Relaxed surfaces of Ru2NbO6 (Pmmn)

Miller indices refer to the conventional cell with roughly a = 6.5 Å, b = 19.6 Å, c = 3.1 Å. A slab's termination, or an adsorbate's site, needn't be the most stable one. Unless it was free, the lattice is the bulk crystal's, which may come from another functional.

A (010) slab (4 Nb, 24 O and 8 Ru atoms), relaxed in r2SCAN:
36
Lattice="3.1477 0 0 0 6.3841 0 0 0 33.8419" pbc="T T F"
O 3.034 4.788 7.431
Nb 1.35 4.788 8.566
O 1.633 0.362 8.726
O 1.633 2.83 8.726
Ru 0.044 1.596 8.945
O 0.03 4.788 9.99
O 0.032 1.596 10.801
Ru 1.607 1.596 12.037
O 1.583 3.551 11.99
Ru 0 4.788 11.954
O 1.583 6.025 11.99
O 0.042 1.596 13.278
O 0.006 4.788 13.978
O 1.685 0.33 15.241
Ru 0.085 1.596 15.173
O 1.685 2.862 15.241
Nb 1.345 4.788 15.305
O 3.108 4.788 16.6
O 0.04 1.596 17.242
Nb 1.803 1.596 18.536
O 1.462 3.523 18.601
O 1.462 6.054 18.601
Ru 3.062 4.788 18.669
O 3.141 1.596 19.863
O 3.106 4.788 20.564
Ru 1.541 4.788 21.805
O 1.565 0.359 21.852
Ru 0 1.596 21.888
O 1.565 2.833 21.852
O 3.116 4.788 23.04
O 3.118 1.596 23.852
Ru 3.104 4.788 24.896
O 1.515 3.554 25.116
O 1.515 6.022 25.116
Nb 1.798 1.596 25.276
O 0.114 1.596 26.411

A (010) slab with H added as an adsorbate (1 H, 8 Nb, 48 O and 16 Ru atoms, net moment 0.9 μB), relaxed in r2SCAN with the first 36 atoms held:
73
Lattice="6.2954 0 0 0 6.3841 0 0 0 33.8419" pbc="T T F"
O 3.034 4.788 6.181
O 6.182 4.788 6.181
Nb 1.35 4.788 7.316
Nb 4.497 4.788 7.316
O 1.633 0.362 7.476
O 4.78 0.362 7.476
O 1.633 2.83 7.476
O 4.78 2.83 7.476
Ru 0.044 1.596 7.695
Ru 3.192 1.596 7.695
O 0.03 4.788 8.74
O 3.178 4.788 8.74
O 0.032 1.596 9.551
O 3.179 1.596 9.551
O 1.583 3.551 10.74
O 4.731 3.551 10.74
Ru 0 4.788 10.704
Ru 3.148 4.788 10.704
O 1.583 6.025 10.74
O 4.731 6.025 10.74
Ru 1.607 1.596 10.787
Ru 4.754 1.596 10.787
O 0.042 1.596 12.028
O 3.189 1.596 12.028
O 0.006 4.788 12.728
O 3.154 4.788 12.728
Ru 0.085 1.596 13.923
Ru 3.233 1.596 13.923
O 1.685 0.33 13.991
O 4.833 0.33 13.991
O 1.685 2.862 13.991
O 4.833 2.862 13.991
Nb 1.345 4.788 14.055
Nb 4.493 4.788 14.055
O 3.108 4.788 15.35
O 6.255 4.788 15.35
O 0.03 1.597 15.993
O 3.194 1.597 15.985
Nb 1.787 1.598 17.253
Nb 4.939 1.598 17.289
O 1.458 3.525 17.344
O 1.458 6.054 17.346
O 4.605 3.525 17.361
Ru 3.058 4.79 17.425
Ru 6.207 4.79 17.424
O 4.605 6.055 17.361
O 3.117 1.6 18.597
O 6.283 1.599 18.613
O 3.099 4.789 19.325
O 6.258 4.788 19.323
O 1.552 0.368 20.615
O 4.701 0.358 20.576
Ru 3.142 1.596 20.582
Ru 6.269 1.598 20.608
O 1.554 2.827 20.62
O 4.7 2.838 20.582
Ru 1.542 4.79 20.577
Ru 4.687 4.791 20.565
O 3.128 4.795 21.809
O 6.263 4.794 21.794
O 3.139 1.573 22.612
O 6.138 1.585 22.652
Nb 1.436 1.594 23.654
O 1.618 3.533 23.717
Ru 0.014 4.773 23.656
Ru 3.174 4.78 23.685
O 1.608 6.026 23.775
O 4.77 3.509 23.934
O 4.776 6.037 23.987
Nb 4.45 1.585 24.082
O 2.948 1.591 25.139
O 6.273 1.627 25.228
H 0.145 1.013 25.948

A (010) slab with H added as an adsorbate (1 H, 8 Nb, 48 O and 16 Ru atoms, net moment 0.9 μB), relaxed in r2SCAN with the first 36 atoms held:
73
Lattice="6.2954 0 0 0 6.3841 0 0 0 33.8419" pbc="T T F"
O 3.034 4.788 6.181
O 6.182 4.788 6.181
Nb 1.35 4.788 7.316
Nb 4.497 4.788 7.316
O 1.633 0.362 7.476
O 4.78 0.362 7.476
O 1.633 2.83 7.476
O 4.78 2.83 7.476
Ru 0.044 1.596 7.695
Ru 3.192 1.596 7.695
O 0.03 4.788 8.74
O 3.178 4.788 8.74
O 0.032 1.596 9.551
O 3.179 1.596 9.551
O 1.583 3.551 10.74
O 4.731 3.551 10.74
Ru 0 4.788 10.704
Ru 3.148 4.788 10.704
O 1.583 6.025 10.74
O 4.731 6.025 10.74
Ru 1.607 1.596 10.787
Ru 4.754 1.596 10.787
O 0.042 1.596 12.028
O 3.189 1.596 12.028
O 0.006 4.788 12.728
O 3.154 4.788 12.728
Ru 0.085 1.596 13.923
Ru 3.233 1.596 13.923
O 1.685 0.33 13.991
O 4.833 0.33 13.991
O 1.685 2.862 13.991
O 4.833 2.862 13.991
Nb 1.345 4.788 14.055
Nb 4.493 4.788 14.055
O 3.108 4.788 15.35
O 6.255 4.788 15.35
O 0.042 1.596 15.992
O 3.19 1.596 15.994
Nb 1.809 1.596 17.292
Nb 4.956 1.596 17.288
O 4.617 3.524 17.349
O 4.617 6.053 17.349
O 1.465 3.522 17.351
Ru 3.067 4.788 17.413
Ru 6.214 4.788 17.426
O 1.465 6.054 17.351
O 3.148 1.596 18.616
O 6.295 1.596 18.615
O 3.11 4.788 19.304
O 6.258 4.788 19.314
Ru 1.568 4.788 20.55
Ru 4.669 4.788 20.548
O 1.572 0.357 20.6
O 4.714 0.356 20.598
Ru 0.004 1.596 20.641
Ru 3.152 1.596 20.65
O 1.572 2.835 20.6
O 4.714 2.836 20.598
O 3.119 4.788 21.785
O 6.267 4.788 21.775
O 3.13 1.596 22.609
O 6.269 1.596 22.605
Ru 6.271 4.788 23.622
Ru 3.125 4.788 23.826
O 1.524 3.554 23.895
O 4.698 3.561 23.922
O 1.524 6.023 23.895
O 4.698 6.015 23.922
Nb 1.841 1.596 24.054
Nb 4.988 1.596 24.052
O 0.144 1.596 25.178
O 3.296 1.596 25.174
H 3.101 4.788 25.44

A (010) slab (8 Nb, 48 O and 16 Ru atoms), relaxed in r2SCAN with the first 36 atoms held:
72
Lattice="6.2954 0 0 0 6.3841 0 0 0 33.8419" pbc="T T F"
O 3.034 4.788 6.181
O 6.182 4.788 6.181
Nb 1.35 4.788 7.316
Nb 4.497 4.788 7.316
O 1.633 0.362 7.476
O 4.78 0.362 7.476
O 1.633 2.83 7.476
O 4.78 2.83 7.476
Ru 0.044 1.596 7.695
Ru 3.192 1.596 7.695
O 0.03 4.788 8.74
O 3.178 4.788 8.74
O 0.032 1.596 9.551
O 3.179 1.596 9.551
O 1.583 3.551 10.74
O 4.731 3.551 10.74
Ru 0 4.788 10.704
Ru 3.148 4.788 10.704
O 1.583 6.025 10.74
O 4.731 6.025 10.74
Ru 1.607 1.596 10.787
Ru 4.754 1.596 10.787
O 0.042 1.596 12.028
O 3.189 1.596 12.028
O 0.006 4.788 12.728
O 3.154 4.788 12.728
Ru 0.085 1.596 13.923
Ru 3.233 1.596 13.923
O 1.685 0.33 13.991
O 4.833 0.33 13.991
O 1.685 2.862 13.991
O 4.833 2.862 13.991
Nb 1.345 4.788 14.055
Nb 4.493 4.788 14.055
O 3.108 4.788 15.35
O 6.255 4.788 15.35
O 0.041 1.597 15.991
O 3.188 1.598 15.991
Nb 1.804 1.599 17.287
Nb 4.951 1.598 17.286
O 4.612 3.525 17.35
O 1.465 6.056 17.35
O 4.612 6.056 17.349
O 1.464 3.525 17.351
Ru 3.065 4.791 17.417
Ru 6.212 4.791 17.417
O 3.145 1.599 18.612
O 6.291 1.599 18.612
O 3.112 4.792 19.313
O 6.259 4.792 19.313
O 1.565 0.363 20.6
O 4.713 0.363 20.601
Ru 3.147 1.601 20.637
Ru 6.295 1.601 20.638
O 1.565 2.838 20.6
O 4.713 2.838 20.601
Ru 1.548 4.793 20.554
Ru 4.696 4.793 20.553
O 3.124 4.793 21.789
O 6.272 4.793 21.789
O 3.133 1.602 22.601
O 6.279 1.601 22.602
Ru 3.14 4.795 23.646
Ru 6.288 4.793 23.646
O 1.583 3.56 23.864
O 4.729 3.56 23.864
O 1.581 6.027 23.865
O 4.731 6.027 23.866
Nb 1.304 1.602 24.027
Nb 4.452 1.602 24.025
O 2.988 1.598 25.16
O 6.136 1.605 25.161
